Relaxed structures: Fd-3m Si(110) on Pnma LaRhO3(100)

2 cells of Si(110) on 1 of LaRhO3(100), with [001] along [001]; the film is strained by +2.6% and +1.5% in the plane and −0.8% along its normal. The learned potential PET-MAD placed the film on the substrate, for up to three pairs of terminations. DFT then relaxed up to 6 Å on each side of the interface, with the rest of the substrate held and the rest of the film rigid, and the same atoms of each slab alone.

The interface (H4La16O48Rh16Si48), relaxed in r2SCAN+rVV10:
132
Lattice="5.5137 0 0 0 7.8813 0 0 0 60.48" pbc="T T F"
O 4.577 0.152 7.437
O 4.574 3.784 7.439
La 5.465 5.908 8.079
O 2.372 1.965 8.25
Rh 2.915 0.082 8.487
Rh 2.913 3.846 8.489
O 3.226 5.907 8.531
La 5.485 1.969 8.592
O 1.098 4.309 9.524
O 1.102 7.502 9.527
O 3.773 0.321 10.257
O 3.771 3.627 10.26
La 2.617 5.912 10.916
O 0.523 1.97 11.006
Rh 0.001 0.001 11.232
Rh 0.002 3.937 11.233
O 4.974 5.91 11.387
La 2.795 1.972 11.651
O 1.662 4.318 12.424
O 1.657 7.504 12.428
O 4.436 0.39 12.986
O 4.436 3.55 12.986
La 0.083 5.911 13.785
O 2.22 1.97 14.001
Rh 2.757 0 14.132
Rh 2.757 3.941 14.132
O 3.294 5.911 14.263
La 5.431 1.97 14.479
O 1.078 4.331 15.278
O 1.078 7.491 15.278
O 3.834 0.39 15.847
O 3.834 3.55 15.847
La 2.674 5.911 16.645
O 0.537 1.97 16.862
Rh 0 0 16.993
Rh 0 3.941 16.993
O 4.977 5.911 17.123
La 2.84 1.97 17.34
O 1.679 4.331 18.138
O 1.679 7.491 18.138
O 4.436 0.39 18.707
O 4.436 3.55 18.707
La 0.083 5.911 19.506
O 2.22 1.97 19.722
Rh 2.757 0 19.853
Rh 2.757 3.941 19.853
O 3.294 5.911 19.984
La 5.431 1.97 20.2
O 1.078 4.331 20.999
O 1.078 7.491 20.999
O 3.834 0.39 21.568
O 3.834 3.55 21.568
La 2.674 5.911 22.366
O 0.537 1.97 22.583
Rh 0 0 22.713
Rh 0 3.941 22.713
O 4.977 5.911 22.844
La 2.84 1.97 23.061
O 1.679 4.331 23.859
O 1.679 7.491 23.859
O 4.432 0.377 24.405
O 4.395 3.577 24.429
La 0.054 5.921 25.228
O 2.205 1.98 25.556
Rh 2.696 3.989 25.604
Rh 2.715 7.842 25.567
La 5.393 1.956 25.836
O 3.259 5.914 25.803
O 1.076 7.515 26.678
O 1.034 4.369 26.787
O 3.611 0.269 27.418
O 3.638 3.72 27.478
O 0.223 1.927 28.145
La 2.421 5.976 28.129
La 2.538 1.995 28.504
Rh 5.222 0.013 28.63
Rh 5.251 3.786 28.746
O 4.643 5.874 29.346
O 1.605 4.132 29.72
O 1.582 7.85 29.668
Si 4.981 2.445 30.928
Si 0.632 0.312 31.008
Si 4.987 6.16 30.998
Si 0.856 4.269 31.22
Si 2.153 0.386 32.849
Si 3.543 2.32 32.819
Si 3.498 6.291 32.82
Si 2.274 4.3 33.015
Si 4.955 2.316 34.734
Si 4.944 6.293 34.718
Si 0.796 0.364 34.763
Si 0.757 4.304 34.789
Si 2.192 0.365 36.653
Si 3.547 2.335 36.653
Si 2.192 4.305 36.653
Si 3.547 6.276 36.653
Si 0.79 0.365 38.557
Si 4.948 2.335 38.557
Si 0.79 4.306 38.557
Si 4.948 6.276 38.557
Si 2.192 0.365 40.461
Si 3.547 2.335 40.461
Si 2.192 4.305 40.461
Si 3.547 6.276 40.461
Si 0.79 0.365 42.365
Si 4.948 2.335 42.365
Si 0.79 4.306 42.365
Si 4.948 6.276 42.365
Si 2.192 0.365 44.269
Si 3.547 2.335 44.269
Si 2.192 4.305 44.269
Si 3.547 6.276 44.269
Si 0.79 0.365 46.173
Si 4.948 2.335 46.173
Si 0.79 4.306 46.173
Si 4.948 6.276 46.173
Si 2.193 0.37 48.07
Si 3.543 2.34 48.069
Si 2.193 4.31 48.07
Si 3.543 6.281 48.069
Si 0.782 0.373 49.962
Si 4.954 2.343 49.962
Si 0.782 4.314 49.962
Si 4.954 6.284 49.962
Si 2.21 0.376 51.831
Si 3.524 2.349 51.831
Si 2.21 4.317 51.831
Si 3.524 6.29 51.831
H 1.383 0.377 53.077
H 4.354 2.35 53.074
H 1.383 4.318 53.077
H 4.354 6.29 53.074

The strained slab of Fd-3m Si(110) alone (H4Si48), relaxed in r2SCAN+rVV10:
52
Lattice="5.5137 0 0 0 7.8813 0 0 0 35.84" pbc="T T F"
Si 4.801 6.239 6.834
Si 4.845 2.298 6.875
Si 0.399 0.312 7.52
Si 0.399 4.284 7.519
Si 3.549 2.299 8.848
Si 3.548 6.239 8.846
Si 2.24 0.33 8.89
Si 2.24 4.267 8.888
Si 0.751 0.331 10.773
Si 4.91 2.3 10.773
Si 0.752 4.268 10.773
Si 4.913 6.24 10.77
Si 2.162 0.329 12.683
Si 3.518 2.3 12.683
Si 2.162 4.27 12.683
Si 3.518 6.241 12.683
Si 0.761 0.33 14.586
Si 4.919 2.3 14.587
Si 0.761 4.271 14.586
Si 4.919 6.24 14.587
Si 2.162 0.329 16.491
Si 3.518 2.3 16.491
Si 2.162 4.27 16.491
Si 3.518 6.241 16.491
Si 0.761 0.33 18.395
Si 4.919 2.3 18.395
Si 0.761 4.271 18.395
Si 4.919 6.24 18.395
Si 2.162 0.329 20.299
Si 3.518 2.3 20.299
Si 2.162 4.27 20.299
Si 3.518 6.241 20.299
Si 0.761 0.33 22.203
Si 4.919 2.3 22.203
Si 0.761 4.271 22.203
Si 4.919 6.24 22.203
Si 2.164 0.335 24.1
Si 3.514 2.305 24.098
Si 2.164 4.275 24.1
Si 3.514 6.245 24.098
Si 0.753 0.338 25.992
Si 4.925 2.308 25.992
Si 0.753 4.279 25.992
Si 4.925 6.249 25.992
Si 2.181 0.341 27.86
Si 3.495 2.314 27.86
Si 2.181 4.282 27.86
Si 3.495 6.255 27.86
H 1.353 0.342 29.106
H 4.325 2.315 29.103
H 1.353 4.283 29.106
H 4.325 6.255 29.103

The interface (H4La16O48Rh16Si48), relaxed in r2SCAN+rVV10:
132
Lattice="5.5137 0 0 0 7.8813 0 0 0 60.48" pbc="T T F"
O 0.769 3.782 7.427
O 4.546 7.867 7.438
O 2.494 1.834 8.121
La 5.409 5.768 8.249
La 5.453 1.83 8.517
Rh 2.888 7.808 8.51
Rh 2.443 3.696 8.573
O 3.092 5.752 8.55
O 1.068 7.503 9.518
O 4.052 3.386 9.927
O 1.229 4.506 9.866
O 3.78 0.299 10.251
O 0.588 1.946 10.993
La 2.694 5.976 11.026
Rh 0.016 0.002 11.25
Rh 0.024 3.881 11.293
O 5.002 5.882 11.402
La 2.872 2.018 11.609
O 1.663 7.54 12.442
O 1.665 4.33 12.472
O 4.436 0.39 13.003
O 4.436 3.55 13.003
La 0.083 5.911 13.801
O 2.22 1.97 14.018
Rh 2.757 0 14.149
Rh 2.757 3.941 14.149
O 3.294 5.911 14.279
La 5.431 1.97 14.496
O 1.078 4.331 15.294
O 1.078 7.491 15.294
O 3.834 0.39 15.863
O 3.834 3.55 15.863
La 2.674 5.911 16.662
O 0.537 1.97 16.878
Rh 0 0 17.009
Rh 0 3.941 17.009
O 4.977 5.911 17.14
La 2.84 1.97 17.356
O 1.679 4.331 18.155
O 1.679 7.491 18.155
O 4.436 0.39 18.723
O 4.436 3.55 18.723
La 0.083 5.911 19.522
O 2.22 1.97 19.739
Rh 2.757 0 19.869
Rh 2.757 3.941 19.869
O 3.294 5.911 20
La 5.431 1.97 20.216
O 1.078 4.331 21.015
O 1.078 7.491 21.015
O 3.834 0.39 21.584
O 3.834 3.55 21.584
La 2.674 5.911 22.382
O 0.537 1.97 22.599
Rh 0 0 22.73
Rh 0 3.941 22.73
O 4.977 5.911 22.86
La 2.84 1.97 23.077
O 1.679 4.331 23.876
O 1.679 7.491 23.876
O 4.469 0.37 24.422
O 4.402 3.575 24.454
La 0.112 5.904 25.262
O 2.259 1.97 25.596
Rh 2.737 3.984 25.632
Rh 2.766 7.828 25.556
O 3.309 5.905 25.781
La 5.432 1.939 25.85
O 1.162 7.496 26.705
O 1.135 4.447 26.977
O 3.835 3.707 27.305
O 3.768 0.204 27.373
O 0.363 1.945 28.143
La 2.587 6.01 28.135
La 2.679 1.945 28.394
Rh 5.383 0.001 28.636
Rh 0.003 3.853 28.696
O 4.807 5.873 29.302
O 1.727 7.85 29.657
O 4.15 2.995 29.973
Si 0.779 0.19 31.032
Si 1.007 4.089 30.993
Si 5.184 6.016 30.976
Si 5.086 2.287 31.173
Si 3.666 6.067 32.796
Si 2.292 0.149 32.88
Si 2.42 4.071 32.858
Si 3.673 2.068 32.991
Si 0.944 4.097 34.727
Si 5.083 6.057 34.722
Si 0.931 0.126 34.788
Si 5.134 2.11 34.809
Si 2.345 0.142 36.664
Si 3.7 2.112 36.664
Si 2.345 4.082 36.664
Si 3.7 6.053 36.664
Si 0.943 0.142 38.568
Si 5.101 2.112 38.568
Si 0.943 4.083 38.568
Si 5.101 6.053 38.568
Si 2.345 0.142 40.472
Si 3.7 2.112 40.472
Si 2.345 4.082 40.472
Si 3.7 6.053 40.472
Si 0.943 0.142 42.376
Si 5.101 2.112 42.376
Si 0.943 4.083 42.376
Si 5.101 6.053 42.376
Si 2.345 0.142 44.28
Si 3.7 2.112 44.28
Si 2.345 4.082 44.28
Si 3.7 6.053 44.28
Si 0.943 0.142 46.184
Si 5.101 2.112 46.184
Si 0.943 4.083 46.184
Si 5.101 6.053 46.184
Si 2.346 0.147 48.081
Si 3.696 2.117 48.08
Si 2.346 4.087 48.081
Si 3.696 6.058 48.08
Si 0.935 0.15 49.973
Si 5.108 2.12 49.973
Si 0.935 4.091 49.973
Si 5.108 6.061 49.973
Si 2.363 0.153 51.842
Si 3.677 2.126 51.841
Si 2.363 4.094 51.842
Si 3.677 6.067 51.841
H 1.536 0.154 53.088
H 4.507 2.127 53.085
H 1.536 4.095 53.088
H 4.507 6.067 53.085
